Relaxed point defects in RbBa7Sc4Nb4O24 (Cm)

Each is one defect in a periodic cell, named by the atoms that it adds and removes. Nearby atoms may have rearranged, and its site needn't be the most stable one. Unless it was free, the lattice is the bulk crystal's, which may come from another functional.

One O vacancy (Ba28Nb16O95Rb4Sc16), relaxed in r2SCAN:
159
Lattice="0 -11.6295 0 -11.7111 -23.259 -0.0024 -0.0034 -23.259 -16.4969" pbc="T T T"
Ba -8.797 -43.614 -16.481
Rb -5.837 -40.691 -16.492
Ba -5.837 -34.912 -16.484
Ba -2.878 -31.985 -16.479
O -11.693 -55.188 -16.432
O -11.693 -49.476 -16.436
O -5.837 -43.669 -16.42
O -5.837 -37.744 -16.43
Nb -11.692 -49.407 -14.455
O -10.271 -50.85 -14.441
O -10.248 -48.043 -14.41
Sc -8.763 -46.518 -14.439
O -10.25 -44.992 -14.405
O -7.251 -45.029 -14.421
Nb -11.693 -43.629 -14.447
O -10.272 -42.191 -14.433
O -7.273 -42.234 -14.396
Sc -8.762 -40.705 -14.439
O -7.278 -39.178 -14.401
O -4.396 -39.178 -14.401
Nb -5.837 -37.818 -14.449
O -7.255 -36.372 -14.433
O -4.419 -36.372 -14.433
Sc -2.911 -34.889 -14.438
O -4.423 -33.4 -14.421
O -1.424 -33.363 -14.403
Nb -5.837 -31.966 -14.399
O -4.4 -30.605 -14.395
O -1.401 -30.562 -14.431
Sc -2.912 -29.076 -14.437
O -1.402 -27.591 -14.439
O -1.425 -24.784 -14.408
O -11.692 -49.433 -12.429
Ba -11.692 -46.527 -12.377
O -11.692 -43.604 -12.431
Ba -8.781 -43.61 -12.378
Ba -11.692 -40.695 -12.376
Ba -8.772 -37.799 -12.377
O -5.836 -37.787 -12.429
Ba -5.837 -34.911 -12.378
O -5.837 -31.989 -12.43
Ba -2.892 -31.981 -12.377
Ba -5.836 -29.056 -12.375
Ba -2.901 -26.17 -12.376
O -8.776 -40.704 -12.318
O -8.753 -34.889 -12.315
O -2.896 -29.074 -12.316
O -2.92 -23.26 -12.314
Sc -5.836 -31.983 -10.386
O -7.373 -30.513 -10.356
O -4.299 -30.514 -10.356
O -10.147 -45.081 -10.342
Sc -11.691 -43.613 -10.329
O -10.192 -42.122 -10.316
Nb -8.744 -40.706 -10.301
O -10.191 -39.297 -10.302
O -7.375 -39.273 -10.345
Sc -11.691 -37.797 -10.308
O -10.144 -36.319 -10.33
O -7.328 -36.299 -10.31
Nb -8.776 -34.892 -10.304
O -7.325 -33.471 -10.325
O -4.347 -33.471 -10.325
Nb -2.928 -29.077 -10.3
O -1.481 -27.668 -10.3
O -4.297 -27.643 -10.344
Sc -5.836 -26.178 -10.32
O -4.344 -24.669 -10.309
O -1.528 -24.69 -10.329
Nb -2.896 -23.262 -10.303
O -1.525 -21.822 -10.341
O -1.48 -18.863 -10.314
O -8.788 -40.738 -8.305
Rb -11.691 -34.896 -8.254
O -8.675 -34.848 -8.304
Ba -8.845 -31.988 -8.297
Rb -5.836 -29.041 -8.267
Ba -5.836 -23.324 -8.292
O -2.996 -23.218 -8.303
Ba -2.826 -20.358 -8.295
O -2.884 -17.48 -8.304
O -11.691 -43.56 -8.189
Ba -11.691 -40.696 -8.249
O -11.691 -37.848 -8.178
Ba -8.771 -37.801 -8.247
O -5.835 -32.011 -8.233
Ba -2.899 -26.171 -8.246
O -5.835 -26.115 -8.186
Nb -5.835 -31.966 -6.403
O -10.268 -39.221 -6.185
Nb -11.691 -37.778 -6.204
O -10.245 -36.41 -6.156
Sc -8.769 -34.896 -6.181
O -10.245 -33.36 -6.162
Nb -11.691 -32.002 -6.209
O -10.264 -30.566 -6.186
Sc -8.768 -29.071 -6.176
O -7.274 -27.549 -6.155
O -4.396 -27.549 -6.155
Nb -5.835 -26.185 -6.212
O -7.249 -24.734 -6.188
O -4.421 -24.734 -6.187
Sc -2.901 -23.267 -6.179
O -1.426 -21.731 -6.16
O -1.406 -18.937 -6.184
Sc -2.902 -17.441 -6.174
O -1.403 -15.962 -6.183
O -1.425 -13.151 -6.154
O -7.196 -33.342 -6.02
O -7.209 -30.638 -5.969
O -4.475 -21.712 -6.019
O -4.461 -19.009 -5.969
O -11.69 -37.803 -4.178
O -11.69 -31.976 -4.182
O -5.835 -26.156 -4.18
Ba -11.69 -34.901 -4.129
Ba -8.855 -31.98 -4.121
Ba -11.69 -29.061 -4.128
O -8.8 -29.051 -4.074
Ba -5.835 -28.982 -4.119
Ba -8.773 -26.167 -4.129
O -8.771 -23.274 -4.077
Ba -5.835 -23.349 -4.119
Ba -2.814 -20.35 -4.12
O -2.869 -17.421 -4.072
Ba -2.897 -14.538 -4.128
O -2.898 -11.644 -4.076
O -7.296 -21.804 -2.188
O -4.372 -21.804 -2.187
O -7.332 -18.897 -2.213
O -4.336 -18.897 -2.212
O -10.143 -33.45 -2.097
O -10.183 -30.494 -2.072
Nb -8.746 -29.075 -2.063
O -10.186 -27.668 -2.061
O -7.373 -27.641 -2.099
Sc -11.69 -26.165 -2.059
O -10.139 -24.683 -2.092
O -7.324 -24.66 -2.07
Nb -8.776 -23.258 -2.065
Nb -2.923 -17.445 -2.062
O -4.296 -16.012 -2.098
O -1.483 -16.038 -2.06
O -1.529 -13.054 -2.09
O -4.344 -13.031 -2.07
Nb -2.893 -11.629 -2.064
O -1.525 -10.191 -2.095
O -1.485 -7.235 -2.07
Sc -11.69 -31.986 -2.05
Sc -5.834 -14.54 -2.049
Sc -5.834 -20.337 -1.856
O -8.785 -29.108 -0.086
O -8.672 -23.217 -0.088
O -2.996 -11.587 -0.087
O -2.883 -5.849 -0.084
Ba -11.689 -29.07 -0.003
Ba -8.765 -26.168 -0.003
Rb -11.689 -23.261 -0.007
Ba -2.903 -14.539 -0.002
